Relaxed structures: R3m RbIO3(11-20) on P63/mmc MoSe2(0001)

4 cells of RbIO3(11-20) on 12 of MoSe2(0001), with [1-102] along [11-20]; the film is strained by +4.7% and −3.8% in the plane and −0.8% along its normal. The learned potential PET-MAD placed the film on the substrate, for up to three pairs of terminations. DFT then relaxed up to 6 Å on each side of the interface, with the rest of the substrate held and the rest of the film rigid, and the same atoms of each slab alone.

The interface (24 I, 48 Mo, 72 O, 24 Rb and 96 Se atoms), relaxed in r2SCAN+rVV10:
264
Lattice="-6.6199 0 0 0 -17.1991 0 0 0 57.6" pbc="T T F"
Se -4.96 -16.244 6.954
Se -1.65 -16.244 6.954
Se -6.615 -13.377 6.954
Se -3.305 -13.377 6.954
Se -4.96 -10.511 6.954
Se -1.65 -10.511 6.954
Se -6.615 -7.644 6.954
Se -3.305 -7.644 6.954
Se -4.96 -4.778 6.954
Se -1.65 -4.778 6.954
Se -6.615 -1.911 6.954
Se -3.305 -1.911 6.954
Mo -6.617 -15.289 8.608
Mo -3.307 -15.289 8.608
Mo -4.962 -12.422 8.608
Mo -1.652 -12.422 8.608
Mo -6.617 -9.556 8.608
Mo -3.307 -9.556 8.608
Mo -4.962 -6.689 8.608
Mo -1.652 -6.689 8.608
Mo -6.617 -3.823 8.608
Mo -3.307 -3.823 8.608
Mo -4.962 -0.956 8.608
Mo -1.652 -0.956 8.608
Se -4.962 -16.245 10.257
Se -1.653 -16.245 10.257
Se -6.617 -13.379 10.257
Se -3.307 -13.379 10.257
Se -4.962 -10.512 10.257
Se -1.653 -10.512 10.257
Se -6.617 -7.646 10.257
Se -3.307 -7.646 10.257
Se -4.962 -4.779 10.257
Se -1.653 -4.779 10.257
Se -6.617 -1.913 10.257
Se -3.307 -1.913 10.257
Se -3.31 -15.288 13.542
Se 0 -15.288 13.542
Se -4.965 -12.422 13.542
Se -1.655 -12.422 13.542
Se -3.31 -9.555 13.542
Se 0 -9.555 13.542
Se -4.965 -6.689 13.542
Se -1.655 -6.689 13.542
Se -3.31 -3.822 13.542
Se 0 -3.822 13.542
Se -4.965 -0.956 13.542
Se -1.655 -0.956 13.542
Mo -4.965 -16.244 15.201
Mo -1.655 -16.244 15.201
Mo -3.31 -13.377 15.201
Mo 0 -13.377 15.201
Mo -4.965 -10.511 15.201
Mo -1.655 -10.511 15.201
Mo -3.31 -7.644 15.201
Mo 0 -7.644 15.201
Mo -4.965 -4.777 15.201
Mo -1.655 -4.777 15.201
Mo -3.31 -1.911 15.201
Mo 0 -1.911 15.201
Se -3.31 -15.288 16.86
Se 0 -15.288 16.86
Se -4.965 -12.422 16.86
Se -1.655 -12.422 16.86
Se -3.31 -9.555 16.86
Se 0 -9.555 16.86
Se -4.965 -6.689 16.86
Se -1.655 -6.689 16.86
Se -3.31 -3.822 16.86
Se 0 -3.822 16.86
Se -4.965 -0.956 16.86
Se -1.655 -0.956 16.86
Se -4.965 -16.244 20.105
Se -1.655 -16.244 20.105
Se -3.31 -13.377 20.105
Se 0 -13.377 20.105
Se -4.965 -10.511 20.105
Se -1.655 -10.511 20.105
Se -3.31 -7.644 20.105
Se 0 -7.644 20.105
Se -4.965 -4.777 20.105
Se -1.655 -4.777 20.105
Se -3.31 -1.911 20.105
Se 0 -1.911 20.105
Mo -3.31 -15.288 21.764
Mo 0 -15.288 21.764
Mo -4.965 -12.422 21.764
Mo -1.655 -12.422 21.764
Mo -3.31 -9.555 21.764
Mo 0 -9.555 21.764
Mo -4.965 -6.689 21.764
Mo -1.655 -6.689 21.764
Mo -3.31 -3.822 21.764
Mo 0 -3.822 21.764
Mo -4.965 -0.956 21.764
Mo -1.655 -0.956 21.764
Se -4.965 -16.244 23.423
Se -1.655 -16.244 23.423
Se -3.31 -13.377 23.423
Se 0 -13.377 23.423
Se -4.965 -10.511 23.423
Se -1.655 -10.511 23.423
Se -3.31 -7.644 23.423
Se 0 -7.644 23.423
Se -4.965 -4.777 23.423
Se -1.655 -4.777 23.423
Se -3.31 -1.911 23.423
Se 0 -1.911 23.423
Se -6.616 -15.282 26.684
Se -3.306 -15.285 26.682
Se -4.961 -12.425 26.681
Se -1.655 -12.423 26.681
Se -3.311 -9.549 26.67
Se -0.003 -9.546 26.675
Se -4.964 -6.678 26.687
Se -1.654 -6.677 26.686
Se -6.618 -3.825 26.69
Se -3.306 -3.816 26.689
Se -4.96 -0.95 26.677
Se -1.648 -0.95 26.677
Mo -4.961 -16.241 28.337
Mo -1.65 -16.24 28.338
Mo -6.619 -13.369 28.34
Mo -3.306 -13.38 28.346
Mo -4.969 -10.508 28.324
Mo -1.656 -10.508 28.329
Mo -3.308 -7.641 28.336
Mo 0 -7.637 28.339
Mo -4.96 -4.769 28.349
Mo -6.613 -1.907 28.331
Mo -3.305 -1.9 28.337
Mo -1.656 -4.772 28.352
Se -6.616 -15.282 29.999
Se -3.306 -15.294 29.995
Se -4.962 -12.415 29.994
Se -1.654 -12.413 29.996
Se -3.317 -9.557 29.962
Se -0.002 -9.553 29.994
Se -4.963 -6.687 29.999
Se -1.654 -6.691 30
Se -6.616 -3.813 30.006
Se -3.308 -3.796 29.997
Se -4.966 -0.953 29.995
Se -1.638 -0.953 29.983
O -3.217 -13.687 32.717
O -3.182 -5.246 32.709
O -3.276 -0.804 32.718
O -3.178 -9.401 32.88
O -1.38 -2.689 33.594
Rb -4.905 -15.859 33.719
O -1.366 -15.584 33.675
I -1.706 -13.786 33.691
O -1.292 -11.293 33.746
I -1.682 -5.218 33.705
Rb -4.865 -3.002 33.696
I -1.738 -0.897 33.653
Rb -4.858 -11.569 33.753
I -1.64 -9.498 33.806
Rb -4.874 -7.282 33.78
O -1.263 -6.994 33.798
O -2.445 -13.632 35.332
O -2.45 -4.994 35.324
O -2.438 -0.761 35.312
O -5.886 -13.644 35.485
O -5.846 -9.376 35.484
O -2.347 -9.358 35.46
O -5.885 -5.018 35.486
O -5.887 -0.772 35.478
O -4.514 -6.981 36.844
Rb -1.303 -15.856 36.928
O -4.511 -15.592 36.856
I -4.735 -13.782 36.89
O -4.475 -11.293 36.899
I -4.716 -9.485 36.907
I -4.735 -5.17 36.889
Rb -1.294 -2.935 36.94
O -4.491 -2.691 36.879
I -4.738 -0.884 36.886
Rb -1.271 -11.576 36.971
Rb -1.274 -7.218 36.968
O -5.906 -13.671 38.282
O -5.906 -9.371 38.282
O -5.906 -5.072 38.282
O -5.906 -0.772 38.282
O -2.595 -13.662 38.683
O -2.595 -9.363 38.683
O -2.595 -5.063 38.683
O -2.595 -0.763 38.683
Rb -4.603 -15.853 40.05
O -1.292 -15.584 40.044
I -1.394 -13.744 40.049
Rb -4.603 -11.553 40.05
O -1.292 -11.284 40.044
I -1.394 -9.444 40.049
Rb -4.603 -7.253 40.05
O -1.292 -6.984 40.044
I -1.394 -5.145 40.049
Rb -4.603 -2.954 40.05
O -1.292 -2.684 40.044
I -1.394 -0.845 40.049
O -2.596 -13.671 41.416
O -2.596 -9.371 41.416
O -2.596 -5.072 41.416
O -2.596 -0.772 41.416
O -5.905 -13.662 41.816
O -5.905 -9.363 41.816
O -5.905 -5.063 41.816
O -5.905 -0.763 41.816
Rb -1.293 -15.853 43.183
O -4.602 -15.584 43.178
I -4.704 -13.744 43.183
Rb -1.293 -11.553 43.183
O -4.602 -11.284 43.178
I -4.704 -9.444 43.183
Rb -1.293 -7.253 43.183
O -4.602 -6.984 43.178
I -4.704 -5.145 43.183
Rb -1.293 -2.954 43.183
O -4.602 -2.684 43.178
I -4.704 -0.845 43.183
O -5.906 -13.671 44.549
O -5.906 -9.371 44.549
O -5.906 -5.072 44.549
O -5.906 -0.772 44.549
O -2.595 -13.662 44.95
O -2.595 -9.363 44.95
O -2.595 -5.063 44.95
O -2.595 -0.763 44.95
Rb -4.603 -15.844 46.329
I -1.405 -13.776 46.34
Rb -4.603 -11.545 46.329
I -1.405 -9.476 46.34
Rb -4.603 -7.245 46.329
I -1.405 -5.177 46.34
Rb -4.603 -2.945 46.329
I -1.405 -0.877 46.34
O -1.153 -15.599 46.357
O -1.153 -11.3 46.357
O -1.153 -7 46.357
O -1.153 -2.7 46.357
O -2.556 -13.658 47.762
O -2.556 -9.358 47.762
O -2.556 -5.059 47.762
O -2.556 -0.759 47.762
O -5.78 -13.621 47.951
O -5.78 -9.321 47.951
O -5.78 -5.021 47.951
O -5.78 -0.721 47.951
Rb -1.482 -15.886 49.466
Rb -1.482 -11.586 49.466
Rb -1.482 -7.286 49.466
Rb -1.482 -2.986 49.466
O -4.592 -15.595 49.566
I -4.994 -13.795 49.591
O -4.592 -11.295 49.566
I -4.994 -9.496 49.591
O -4.592 -6.995 49.566
I -4.994 -5.196 49.591
O -4.592 -2.695 49.566
I -4.994 -0.896 49.591
O -6.484 -13.747 50.624
O -6.484 -9.447 50.624
O -6.484 -5.148 50.624
O -6.484 -0.848 50.624

The strained slab of R3m RbIO3(11-20) alone (24 I, 72 O and 24 Rb atoms), relaxed in r2SCAN+rVV10:
120
Lattice="-6.6199 0 0 0 -17.1991 0 0 0 32" pbc="T T F"
O -3.157 -13.755 7.029
O -3.157 -9.455 7.029
O -3.157 -5.155 7.029
O -3.157 -0.855 7.029
O -1.297 -15.592 8.085
I -1.682 -13.804 8.053
O -1.297 -11.292 8.085
I -1.682 -9.504 8.053
O -1.297 -6.992 8.085
I -1.682 -5.204 8.053
O -1.297 -2.692 8.084
I -1.682 -0.905 8.053
Rb -4.789 -15.89 8.164
Rb -4.789 -11.59 8.164
Rb -4.789 -7.291 8.164
Rb -4.789 -2.991 8.164
O -2.476 -13.631 9.671
O -2.476 -9.331 9.671
O -2.476 -5.032 9.671
O -2.476 -0.732 9.671
O -5.882 -13.657 9.871
O -5.882 -9.358 9.871
O -5.882 -5.058 9.871
O -5.882 -0.758 9.871
Rb -1.306 -15.85 11.303
O -4.496 -15.591 11.257
I -4.736 -13.782 11.28
Rb -1.306 -11.55 11.303
O -4.496 -11.292 11.257
I -4.736 -9.483 11.28
Rb -1.306 -7.25 11.303
O -4.496 -6.992 11.257
I -4.736 -5.183 11.28
Rb -1.306 -2.95 11.303
O -4.495 -2.692 11.257
I -4.736 -0.883 11.28
O -5.912 -13.675 12.665
O -5.912 -9.375 12.665
O -5.912 -5.076 12.665
O -5.912 -0.776 12.665
O -2.602 -13.666 13.066
O -2.602 -9.367 13.066
O -2.602 -5.067 13.066
O -2.602 -0.767 13.066
Rb -4.609 -15.857 14.433
O -1.299 -15.588 14.427
I -1.401 -13.748 14.432
Rb -4.609 -11.557 14.433
O -1.299 -11.288 14.427
I -1.401 -9.448 14.432
Rb -4.609 -7.257 14.433
O -1.299 -6.988 14.427
I -1.401 -5.149 14.432
Rb -4.609 -2.958 14.433
O -1.299 -2.688 14.427
I -1.401 -0.849 14.432
O -2.602 -13.675 15.799
O -2.602 -9.375 15.799
O -2.602 -5.076 15.799
O -2.602 -0.776 15.799
O -5.912 -13.666 16.2
O -5.912 -9.367 16.2
O -5.912 -5.067 16.2
O -5.912 -0.767 16.2
Rb -1.3 -15.857 17.567
O -4.609 -15.588 17.561
I -4.71 -13.748 17.566
Rb -1.3 -11.557 17.567
O -4.609 -11.288 17.561
I -4.71 -9.448 17.566
Rb -1.3 -7.257 17.567
O -4.609 -6.988 17.561
I -4.71 -5.149 17.566
Rb -1.3 -2.958 17.567
O -4.609 -2.688 17.561
I -4.71 -0.849 17.566
O -5.912 -13.675 18.933
O -5.912 -9.375 18.933
O -5.912 -5.076 18.933
O -5.912 -0.776 18.933
O -2.602 -13.666 19.333
O -2.602 -9.367 19.333
O -2.602 -5.067 19.333
O -2.602 -0.767 19.333
Rb -4.61 -15.848 20.712
O -1.159 -15.603 20.74
I -1.412 -13.78 20.724
Rb -4.61 -11.549 20.712
O -1.159 -11.303 20.74
I -1.412 -9.48 20.724
Rb -4.61 -7.249 20.712
O -1.159 -7.004 20.74
I -1.412 -5.181 20.724
Rb -4.61 -2.949 20.712
O -1.159 -2.704 20.74
I -1.412 -0.881 20.724
O -2.563 -13.662 22.145
O -2.563 -9.362 22.145
O -2.563 -5.062 22.145
O -2.563 -0.763 22.145
O -5.787 -13.624 22.335
O -5.787 -9.325 22.335
O -5.787 -5.025 22.335
O -5.787 -0.725 22.335
Rb -1.488 -15.889 23.849
Rb -1.488 -11.59 23.849
Rb -1.488 -7.29 23.849
Rb -1.488 -2.99 23.849
O -4.598 -15.598 23.949
O -4.598 -11.299 23.949
O -4.598 -6.999 23.949
O -4.598 -2.699 23.949
I -5.001 -13.799 23.974
I -5.001 -9.499 23.974
I -5.001 -5.2 23.974
I -5.001 -0.9 23.974
O -6.491 -13.751 25.007
O -6.491 -9.451 25.007
O -6.491 -5.152 25.007
O -6.491 -0.852 25.007
